Relaxed crystal structures

KIrSi (P4/nmm), relaxed in r2SCAN+rVV10:
{"group": "P4/nmm", "origin": 2, "cell": {"a": 4.114, "c": 8.171}, "sites": [["K", "2c", 0.25, 0.25, 0.3407], ["Ir", "2a", 0.75, 0.25, 0], ["Si", "2c", 0.25, 0.25, 0.8529]]}

NaIrSi (P4/nmm), relaxed in r2SCAN+rVV10:
{"group": "P4/nmm", "origin": 2, "cell": {"a": 4.061, "c": 6.815}, "sites": [["Na", "2c", 0.25, 0.25, 0.3502], ["Ir", "2a", 0.75, 0.25, 0], ["Si", "2c", 0.25, 0.25, 0.8182]]}

IrZnGa (C2/c), relaxed in r2SCAN+rVV10:
{"group": "C2/c", "cell": {"a": 4.721, "b": 8.068, "c": 5.026, "beta": 120.1}, "sites": [["Zn", "4e", 0, 0.7919, 0.25], ["Ir", "4e", 0, 0.1248, 0.25], ["Ga", "4e", 0, 0.4556, 0.25]]}

IrCdIn (C2/c), relaxed in r2SCAN+rVV10:
{"group": "C2/c", "cell": {"a": 5.14, "b": 8.715, "c": 5.554, "beta": 120.78}, "sites": [["Cd", "4e", 0, 0.8003, 0.25], ["Ir", "4e", 0, 0.1278, 0.25], ["In", "4e", 0, 0.4516, 0.25]]}

IrCdIn (Pmmm), relaxed in r2SCAN+rVV10:
{"group": "Pmmm", "cell": {"a": 2.972, "b": 4.514, "c": 4.685}, "sites": [["Ir", "1a", 0, 0, 0], ["Cd", "1d", 0.5, 0, 0.5], ["In", "1f", 0.5, 0.5, 0]]}

CaIrSb (Pnma), relaxed in r2SCAN:
{"group": "Pnma", "cell": {"a": 7.343, "b": 4.551, "c": 7.718}, "sites": [["Ca", "4c", -0.0039, 0.25, 0.6909], ["Ir", "4c", 0.1534, 0.25, 0.0665], ["Sb", "4c", 0.7948, 0.25, 0.1101]]}

BaIrAl (P4/nmm), relaxed in r2SCAN:
{"group": "P4/nmm", "origin": 2, "cell": {"a": 4.449, "c": 8.572}, "sites": [["Ba", "2c", 0.25, 0.25, 0.2973], ["Ir", "2a", 0.75, 0.25, 0], ["Al", "2c", 0.25, 0.25, 0.8715]]}

BaIrGa (P4/nmm), relaxed in r2SCAN+rVV10:
{"group": "P4/nmm", "origin": 2, "cell": {"a": 4.424, "c": 8.01}, "sites": [["Ba", "2c", 0.25, 0.25, 0.3036], ["Ir", "2a", 0.75, 0.25, 0], ["Ga", "2c", 0.25, 0.25, 0.8497]]}

SrIrGa (P4/nmm), relaxed in r2SCAN:
{"group": "P4/nmm", "origin": 2, "cell": {"a": 4.381, "c": 7.454}, "sites": [["Sr", "2c", 0.25, 0.25, 0.3057], ["Ir", "2a", 0.75, 0.25, 0], ["Ga", "2c", 0.25, 0.25, 0.8329]]}

SrIrIn (P4/nmm), relaxed in r2SCAN:
{"group": "P4/nmm", "origin": 2, "cell": {"a": 4.631, "c": 7.405}, "sites": [["Sr", "2c", 0.25, 0.25, 0.2961], ["Ir", "2a", 0.75, 0.25, 0], ["In", "2c", 0.25, 0.25, 0.8095]]}

VIrSi (Pnma), relaxed in r2SCAN+rVV10:
{"group": "Pnma", "cell": {"a": 6.101, "b": 3.89, "c": 7.044}, "sites": [["V", "4c", 0.0242, 0.25, 0.6775], ["Ir", "4c", 0.1591, 0.25, 0.0556], ["Si", "4c", 0.7719, 0.25, 0.1269]]}

TiIrAs (Pnma), relaxed in r2SCAN+rVV10:
{"group": "Pnma", "cell": {"a": 6.363, "b": 3.853, "c": 7.348}, "sites": [["Ti", "4c", 0.0294, 0.25, 0.6807], ["Ir", "4c", 0.1426, 0.25, 0.0651], ["As", "4c", 0.7483, 0.25, 0.1204]]}
